Relaxed structures from a DFT study of the reaction SiH4(g) → SiH3* + H* (dissociative adsorption; SiH3 goes to the Al adatom and H to the Al rest atom) at an adatom and the nearest rest atom (bare Al and bare Al) on clean AlN(0001)-2×2 with Al adatoms

They can include metastable forms, forms that only their symmetry keeps from distorting, and reference structures, such as a clean host or a free molecule. Many lattices were held, and may come from another functional. Learned potentials proposed many of the starting structures, and made any amorphous part.

A slab (51 Al, 3 B, 9 F, 13 H, 48 N and 1 Si atoms), relaxed in r2SCAN+rVV10 with the first 45 atoms held:
125
Lattice="10.7519 0 0 -5.3759 9.3114 0 0 0 27.5" pbc="T T F"
F 3.006 1.156 6
F 8.248 2.026 6
F -0.502 3.026 6
F -2.37 4.259 6
F 2.872 5.129 6
F 4.874 6.13 6
F 3.006 7.363 6
F -2.504 8.233 6
F -0.502 9.234 6
B 3.584 0 6.457
B -1.792 3.104 6.457
B 3.584 6.208 6.457
H 8.96 0 6.987
H 0.896 1.552 6.987
H 6.272 1.552 6.987
H 3.584 3.104 6.987
H 0.896 4.656 6.987
H 6.272 4.656 6.987
H -1.792 6.208 6.987
H -4.48 7.76 6.987
H 0.896 7.76 6.987
N 3.584 0 7.997
N 8.96 0 7.997
N 0.896 1.552 7.997
N 6.272 1.552 7.997
N -1.792 3.104 7.997
N 3.584 3.104 7.997
N 0.896 4.656 7.997
N 6.272 4.656 7.997
N -1.792 6.208 7.997
N 3.584 6.208 7.997
N -4.48 7.76 7.997
N 0.896 7.76 7.997
Al 1.792 0 8.585
Al 7.168 0 8.585
Al -0.896 1.552 8.585
Al 4.48 1.552 8.585
Al 1.792 3.104 8.585
Al 7.168 3.104 8.585
Al -0.896 4.656 8.585
Al 4.48 4.656 8.585
Al -3.584 6.208 8.585
Al 1.792 6.208 8.585
Al -0.896 7.76 8.585
Al 4.48 7.76 8.585
N 1.782 0.004 10.47
N -0.887 1.546 10.47
N 4.484 1.559 10.471
N 1.79 3.1 10.463
N 7.159 3.107 10.47
N 4.487 4.649 10.47
N -0.892 4.663 10.471
N 1.782 6.21 10.47
N 7.166 6.206 10.463
N -0.888 7.754 10.47
N 4.484 7.767 10.471
N 1.791 9.309 10.463
Al 8.962 0.004 11.089
Al 0.896 1.551 11.11
Al 6.274 1.554 11.088
Al 3.583 3.106 11.089
Al 8.96 3.101 11.072
Al 0.898 4.656 11.089
Al 6.271 4.654 11.104
Al -1.792 6.211 11.088
Al 3.583 6.205 11.07
Al -4.478 7.763 11.089
Al 0.896 7.758 11.104
Al -1.795 9.31 11.072
N 8.958 0.008 12.962
N 0.897 1.553 13.009
N 6.28 1.55 12.96
N 3.577 3.108 12.962
N 8.959 3.097 12.953
N 0.904 4.652 12.962
N 6.272 4.657 13.001
N -1.798 6.214 12.96
N 3.58 6.201 12.95
N -4.472 7.761 12.962
N 0.897 7.76 13.001
N -1.798 9.307 12.953
Al 7.178 0.013 13.593
Al 4.48 1.55 13.558
Al 9.841 1.554 13.603
Al 1.799 3.117 13.609
Al 7.179 3.09 13.587
Al -0.897 4.655 13.558
Al 4.462 4.655 13.588
Al -3.578 6.223 13.593
Al 1.801 6.192 13.588
Al -0.913 7.762 13.588
Al 4.479 7.758 13.558
Al -3.575 9.299 13.603
N 4.484 1.55 15.39
N -0.899 4.659 15.391
N 4.477 7.754 15.391
N 7.178 0.009 15.489
N 9.842 1.552 15.506
N 1.799 3.116 15.509
N 7.178 3.094 15.486
N 4.466 4.651 15.486
N -3.582 6.221 15.489
N 1.796 6.193 15.486
N -0.91 7.763 15.486
N -3.576 9.298 15.506
Al 6.271 4.655 15.938
Al 0.895 7.759 15.937
Al 0.896 1.55 15.97
Al 6.256 1.552 16.145
Al -1.784 6.193 16.147
Al 3.592 6.221 16.147
Al 3.605 0.025 16.157
Al -1.78 3.135 16.156
Al 3.605 3.076 16.159
Al 0.862 4.661 16.159
Al 6.238 7.754 16.158
Al 3.597 9.28 16.158
H 0.883 1.552 17.763
Al 4.529 1.551 17.964
Al -0.92 4.698 17.965
Al 4.454 7.716 17.965
Si 0.908 1.558 19.265
H 1.625 0.333 19.672
H -0.504 1.553 19.699
H 1.616 2.79 19.667

A slab (51 Al, 3 B, 9 F, 13 H, 48 N and 1 Si atoms), relaxed in r2SCAN+rVV10 with the first 45 atoms held:
125
Lattice="10.7519 0 0 -5.3759 9.3114 0 0 0 27.5" pbc="T T F"
F 3.006 1.156 6
F 8.248 2.026 6
F -0.502 3.026 6
F -2.37 4.259 6
F 2.872 5.129 6
F 4.874 6.13 6
F 3.006 7.363 6
F -2.504 8.233 6
F -0.502 9.234 6
B 3.584 0 6.457
B -1.792 3.104 6.457
B 3.584 6.208 6.457
H 8.96 0 6.987
H 0.896 1.552 6.987
H 6.272 1.552 6.987
H 3.584 3.104 6.987
H 0.896 4.656 6.987
H 6.272 4.656 6.987
H -1.792 6.208 6.987
H -4.48 7.76 6.987
H 0.896 7.76 6.987
N 3.584 0 7.997
N 8.96 0 7.997
N 0.896 1.552 7.997
N 6.272 1.552 7.997
N -1.792 3.104 7.997
N 3.584 3.104 7.997
N 0.896 4.656 7.997
N 6.272 4.656 7.997
N -1.792 6.208 7.997
N 3.584 6.208 7.997
N -4.48 7.76 7.997
N 0.896 7.76 7.997
Al 1.792 0 8.585
Al 7.168 0 8.585
Al -0.896 1.552 8.585
Al 4.48 1.552 8.585
Al 1.792 3.104 8.585
Al 7.168 3.104 8.585
Al -0.896 4.656 8.585
Al 4.48 4.656 8.585
Al -3.584 6.208 8.585
Al 1.792 6.208 8.585
Al -0.896 7.76 8.585
Al 4.48 7.76 8.585
N 1.78 0.004 10.467
N -0.888 1.546 10.471
N 4.483 1.559 10.473
N 1.788 3.101 10.46
N 7.16 3.108 10.471
N -0.892 4.662 10.472
N 4.489 4.651 10.468
N 1.782 6.209 10.472
N 7.166 6.206 10.465
N -0.887 7.752 10.468
N 4.483 7.767 10.472
N 1.791 9.308 10.464
Al 8.962 0.005 11.092
Al 0.896 1.551 11.112
Al 6.276 1.554 11.085
Al 3.579 3.112 11.083
Al 8.96 3.1 11.075
Al 0.898 4.654 11.092
Al 6.271 4.655 11.106
Al -1.791 6.21 11.088
Al 3.583 6.205 11.07
Al -4.478 7.765 11.092
Al 0.895 7.757 11.106
Al -1.799 9.305 11.063
N -1.803 9.299 12.94
N 8.956 0.009 12.966
N 0.899 1.554 13.007
N 6.28 1.551 12.96
N 3.571 3.118 12.95
N 8.957 3.096 12.958
N 0.903 4.648 12.965
N 6.273 4.658 13.006
N -1.795 6.216 12.961
N 3.582 6.2 12.951
N -4.473 7.765 12.965
N 0.897 7.759 13.006
Al 4.464 1.551 13.509
Al 7.179 0.011 13.593
Al 9.849 1.554 13.612
Al 1.799 3.112 13.622
Al 7.18 3.092 13.588
Al -0.897 4.655 13.559
Al 4.461 4.655 13.591
Al -3.576 6.228 13.593
Al 1.802 6.187 13.587
Al -0.915 7.765 13.592
Al 4.479 7.758 13.558
Al -3.574 9.304 13.616
N 4.453 1.554 15.332
N -0.902 4.66 15.39
N 4.474 7.755 15.389
N 7.161 0.016 15.503
N 9.844 1.552 15.506
N 1.819 3.113 15.522
N 7.162 3.086 15.501
N 4.47 4.645 15.497
N -3.577 6.226 15.487
N 1.8 6.187 15.483
N -0.905 7.774 15.499
N -3.555 9.302 15.517
Al 6.277 4.668 15.939
Al 0.902 7.744 15.939
Al 3.631 0.058 16.146
Al 0.897 1.551 16.06
Al 6.193 1.55 16.057
Al 3.631 3.052 16.147
Al -1.776 3.129 16.161
Al 0.866 4.652 16.155
Al -1.781 6.194 16.158
Al 3.594 6.222 16.158
Al 6.242 7.764 16.154
Al 3.6 9.286 16.16
H 1.007 1.539 17.73
Al -0.907 4.683 17.971
Al 4.468 7.732 17.97
Al 4.765 1.572 18.144
Si 2.403 1.54 18.608
H 1.958 0.324 19.338
H 1.95 2.754 19.337
H 3.993 1.55 19.611

A slab (51 Al, 3 B, 9 F, 13 H, 48 N and 1 Si atoms), relaxed in r2SCAN+rVV10 with the first 45 atoms held:
125
Lattice="10.7519 0 0 -5.3759 9.3114 0 0 0 27.5" pbc="T T F"
F 3.006 1.156 6
F 8.248 2.026 6
F -0.502 3.026 6
F -2.37 4.259 6
F 2.872 5.129 6
F 4.874 6.13 6
F 3.006 7.363 6
F -2.504 8.233 6
F -0.502 9.234 6
B 3.584 0 6.457
B -1.792 3.104 6.457
B 3.584 6.208 6.457
H 8.96 0 6.987
H 0.896 1.552 6.987
H 6.272 1.552 6.987
H 3.584 3.104 6.987
H 0.896 4.656 6.987
H 6.272 4.656 6.987
H -1.792 6.208 6.987
H -4.48 7.76 6.987
H 0.896 7.76 6.987
N 3.584 0 7.997
N 8.96 0 7.997
N 0.896 1.552 7.997
N 6.272 1.552 7.997
N -1.792 3.104 7.997
N 3.584 3.104 7.997
N 0.896 4.656 7.997
N 6.272 4.656 7.997
N -1.792 6.208 7.997
N 3.584 6.208 7.997
N -4.48 7.76 7.997
N 0.896 7.76 7.997
Al 1.792 0 8.585
Al 7.168 0 8.585
Al -0.896 1.552 8.585
Al 4.48 1.552 8.585
Al 1.792 3.104 8.585
Al 7.168 3.104 8.585
Al -0.896 4.656 8.585
Al 4.48 4.656 8.585
Al -3.584 6.208 8.585
Al 1.792 6.208 8.585
Al -0.896 7.76 8.585
Al 4.48 7.76 8.585
N 1.783 0.005 10.466
N 7.168 -0.001 10.466
N -0.889 1.547 10.467
N 4.483 1.559 10.473
N 1.79 3.1 10.46
N 7.16 3.106 10.473
N 4.488 4.646 10.47
N -0.894 4.661 10.47
N 1.782 6.209 10.47
N 7.166 6.207 10.464
N -0.888 7.756 10.472
N 4.484 7.77 10.469
Al 3.577 0 11.074
Al 8.965 0.009 11.093
Al 0.893 1.551 11.108
Al 6.272 1.554 11.09
Al 3.579 3.105 11.092
Al 8.961 3.098 11.078
Al 0.896 4.651 11.087
Al 6.273 4.654 11.103
Al -1.79 6.21 11.083
Al 3.586 6.206 11.06
Al -4.478 7.768 11.088
Al 0.898 7.759 11.101
N 3.587 6.199 12.938
N 8.96 0.013 12.966
N 0.891 1.552 12.993
N 6.276 1.551 12.968
N 3.571 3.105 12.968
N 8.959 3.094 12.962
N 0.897 4.644 12.957
N 6.276 4.659 13.003
N -1.793 6.217 12.954
N -4.474 7.77 12.957
N 0.906 7.759 12.999
N -1.802 9.309 12.958
Al 1.785 0.004 13.621
Al 7.186 0.016 13.589
Al 4.473 1.55 13.555
Al -0.895 1.554 13.636
Al 1.78 3.1 13.623
Al 7.182 3.091 13.589
Al -0.9 4.656 13.56
Al 4.461 4.655 13.575
Al -3.574 6.237 13.576
Al 1.808 6.177 13.561
Al -0.908 7.764 13.568
Al 4.479 7.759 13.554
N 4.471 1.542 15.413
N -0.914 4.674 15.396
N 4.473 7.75 15.383
N 7.175 0.006 15.496
N 9.84 1.558 15.527
N 1.778 3.115 15.505
N 7.158 3.095 15.498
N 4.472 4.642 15.476
N -3.574 6.24 15.465
N 1.812 6.171 15.454
N -0.88 7.776 15.47
N -3.573 9.308 15.508
Al 6.279 4.686 15.891
Al 0.929 7.727 15.869
Al 3.591 0.015 16.084
Al 6.254 1.537 16.129
Al 3.558 3.09 16.099
Al 0.86 4.658 16.142
Al -1.788 6.22 16.148
Al 3.598 6.216 16.148
Al 6.239 7.77 16.15
Al 0.888 1.552 16.226
Al -1.784 3.134 16.155
Al 3.612 9.285 16.163
H 1.046 1.532 17.81
Al -0.914 4.705 17.966
Al 4.461 7.714 17.963
Al 4.702 2.004 18.103
Si -1.562 8.962 18.65
H -0.453 8.109 19.147
H -2.817 8.636 19.372
H 4.15 0.983 19.474

A slab (51 Al, 3 B, 9 F, 13 H, 48 N and 1 Si atoms), relaxed in r2SCAN+rVV10 with the first 45 atoms held:
125
Lattice="10.7519 0 0 -5.3759 9.3114 0 0 0 27.5" pbc="T T F"
F 3.006 1.156 6
F 8.248 2.026 6
F -0.502 3.026 6
F -2.37 4.259 6
F 2.872 5.129 6
F 4.874 6.13 6
F 3.006 7.363 6
F -2.504 8.233 6
F -0.502 9.234 6
B 3.584 0 6.457
B -1.792 3.104 6.457
B 3.584 6.208 6.457
H 8.96 0 6.987
H 0.896 1.552 6.987
H 6.272 1.552 6.987
H 3.584 3.104 6.987
H 0.896 4.656 6.987
H 6.272 4.656 6.987
H -1.792 6.208 6.987
H -4.48 7.76 6.987
H 0.896 7.76 6.987
N 3.584 0 7.997
N 8.96 0 7.997
N 0.896 1.552 7.997
N 6.272 1.552 7.997
N -1.792 3.104 7.997
N 3.584 3.104 7.997
N 0.896 4.656 7.997
N 6.272 4.656 7.997
N -1.792 6.208 7.997
N 3.584 6.208 7.997
N -4.48 7.76 7.997
N 0.896 7.76 7.997
Al 1.792 0 8.585
Al 7.168 0 8.585
Al -0.896 1.552 8.585
Al 4.48 1.552 8.585
Al 1.792 3.104 8.585
Al 7.168 3.104 8.585
Al -0.896 4.656 8.585
Al 4.48 4.656 8.585
Al -3.584 6.208 8.585
Al 1.792 6.208 8.585
Al -0.896 7.76 8.585
Al 4.48 7.76 8.585
N 1.78 0.004 10.467
N -0.888 1.546 10.471
N 4.483 1.559 10.473
N 1.788 3.101 10.46
N 7.159 3.108 10.471
N -0.893 4.662 10.472
N 4.489 4.651 10.468
N 1.782 6.209 10.472
N 7.166 6.206 10.465
N -0.887 7.752 10.468
N 4.483 7.767 10.472
N 1.791 9.308 10.464
Al 8.962 0.005 11.092
Al 0.896 1.551 11.112
Al 6.276 1.554 11.085
Al 3.579 3.111 11.083
Al 8.96 3.1 11.075
Al 0.898 4.654 11.092
Al 6.271 4.655 11.105
Al -1.791 6.21 11.089
Al 3.583 6.205 11.07
Al -4.478 7.765 11.092
Al 0.895 7.757 11.105
Al -1.799 9.305 11.063
N -1.803 9.299 12.94
N 8.956 0.009 12.966
N 0.9 1.553 13.007
N 6.28 1.551 12.96
N 3.571 3.118 12.95
N 8.956 3.096 12.958
N 0.903 4.648 12.965
N 6.273 4.658 13.006
N -1.795 6.216 12.961
N 3.582 6.2 12.951
N -4.472 7.765 12.965
N 0.897 7.76 13.006
Al 4.464 1.551 13.509
Al 7.179 0.011 13.593
Al 9.849 1.554 13.613
Al 1.8 3.112 13.623
Al 7.179 3.093 13.589
Al -0.897 4.655 13.56
Al 4.462 4.654 13.591
Al -3.576 6.227 13.593
Al 1.802 6.187 13.586
Al -0.915 7.765 13.592
Al 4.479 7.758 13.557
Al -3.574 9.304 13.617
N 4.453 1.554 15.333
N -0.903 4.659 15.391
N 4.475 7.757 15.387
N 7.162 0.017 15.503
N 9.844 1.553 15.506
N 1.819 3.113 15.522
N 7.16 3.086 15.503
N 4.471 4.645 15.496
N -3.576 6.227 15.488
N 1.8 6.188 15.483
N -0.905 7.774 15.499
N -3.555 9.303 15.517
Al 6.277 4.669 15.941
Al 0.902 7.745 15.938
Al 3.632 0.058 16.147
Al 6.193 1.55 16.059
Al 0.897 1.551 16.061
Al 3.631 3.052 16.148
Al -1.776 3.129 16.161
Al 0.865 4.652 16.158
Al -1.781 6.195 16.158
Al 3.595 6.224 16.153
Al 6.242 7.764 16.154
Al 3.601 9.286 16.161
H 1.008 1.53 17.732
Al -0.91 4.684 17.972
Al 4.468 7.729 17.97
Al 4.762 1.567 18.145
Si 2.402 1.512 18.611
H 1.965 0.277 19.313
H 1.937 2.7 19.375
H 3.993 1.523 19.613

A slab (51 Al, 3 B, 9 F, 13 H, 48 N and 1 Si atoms), relaxed in r2SCAN+rVV10 with the first 45 atoms held:
125
Lattice="10.7519 0 0 -5.3759 9.3114 0 0 0 27.5" pbc="T T F"
F 3.006 1.156 6
F 8.248 2.026 6
F -0.502 3.026 6
F -2.37 4.259 6
F 2.872 5.129 6
F 4.874 6.13 6
F 3.006 7.363 6
F -2.504 8.233 6
F -0.502 9.234 6
B 3.584 0 6.457
B -1.792 3.104 6.457
B 3.584 6.208 6.457
H 8.96 0 6.987
H 0.896 1.552 6.987
H 6.272 1.552 6.987
H 3.584 3.104 6.987
H 0.896 4.656 6.987
H 6.272 4.656 6.987
H -1.792 6.208 6.987
H -4.48 7.76 6.987
H 0.896 7.76 6.987
N 3.584 0 7.997
N 8.96 0 7.997
N 0.896 1.552 7.997
N 6.272 1.552 7.997
N -1.792 3.104 7.997
N 3.584 3.104 7.997
N 0.896 4.656 7.997
N 6.272 4.656 7.997
N -1.792 6.208 7.997
N 3.584 6.208 7.997
N -4.48 7.76 7.997
N 0.896 7.76 7.997
Al 1.792 0 8.585
Al 7.168 0 8.585
Al -0.896 1.552 8.585
Al 4.48 1.552 8.585
Al 1.792 3.104 8.585
Al 7.168 3.104 8.585
Al -0.896 4.656 8.585
Al 4.48 4.656 8.585
Al -3.584 6.208 8.585
Al 1.792 6.208 8.585
Al -0.896 7.76 8.585
Al 4.48 7.76 8.585
N 1.784 0.004 10.47
N -0.888 1.542 10.461
N 4.482 1.557 10.477
N 1.795 3.098 10.46
N 7.153 3.106 10.469
N 4.486 4.647 10.475
N -0.892 4.663 10.465
N 1.785 6.215 10.468
N 7.165 6.208 10.462
N -0.887 7.759 10.473
N 4.484 7.766 10.472
N 1.79 9.309 10.468
Al 8.963 0.005 11.093
Al 0.892 1.551 11.107
Al 6.272 1.552 11.092
Al 3.584 3.104 11.099
Al 8.958 3.094 11.053
Al 0.905 4.655 11.075
Al 6.272 4.659 11.103
Al -1.792 6.214 11.081
Al 3.584 6.206 11.071
Al -4.477 7.766 11.094
Al 0.896 7.758 11.11
Al -1.798 9.31 11.082
N 8.952 3.088 12.921
N 0.914 4.65 12.934
N -1.792 6.218 12.947
N 8.955 0.007 12.966
N 6.277 1.548 12.974
N 0.885 1.561 12.992
N 3.584 3.104 12.985
N 6.279 4.669 13.002
N 3.583 6.198 12.954
N -4.472 7.768 12.968
N 0.898 7.755 13.015
N -1.804 9.307 12.976
Al -0.89 4.64 13.499
Al 1.773 0.012 13.623
Al 7.183 0.009 13.599
Al 4.482 1.542 13.57
Al 9.838 1.562 13.622
Al 1.779 3.113 13.61
Al 7.189 3.1 13.573
Al 4.475 4.664 13.587
Al -3.562 6.238 13.597
Al 1.803 6.174 13.589
Al -0.916 7.754 13.595
Al 4.478 7.759 13.561
N -0.876 4.621 15.307
N 4.483 1.543 15.44
N 4.47 7.749 15.391
N 1.755 0.022 15.518
N 7.159 0.002 15.51
N 9.797 1.573 15.502
N 1.8 3.142 15.494
N 7.178 3.119 15.47
N 4.497 4.652 15.503
N -3.535 6.244 15.498
N 1.797 6.166 15.493
N -0.911 7.755 15.507
Al 6.313 4.694 15.932
Al 0.902 7.726 15.918
Al 3.582 3.096 16.006
Al 6.299 1.586 16.102
Al -1.842 9.304 16.105
Al 0.838 1.591 16.19
Al -1.77 3.196 16.18
Al 0.793 4.657 16.158
Al -1.709 6.102 16.161
Al 3.593 6.227 16.171
Al 6.237 7.766 16.16
Al 3.604 9.294 16.157
H 3.79 2.876 17.691
Al 4.605 1.348 17.961
Al 4.467 7.744 17.98
Si 0.489 2.701 18.331
Al -1.104 4.808 18.297
H 1.728 3.186 19.027
H -0.354 2.138 19.424
H -1.202 4.985 19.876
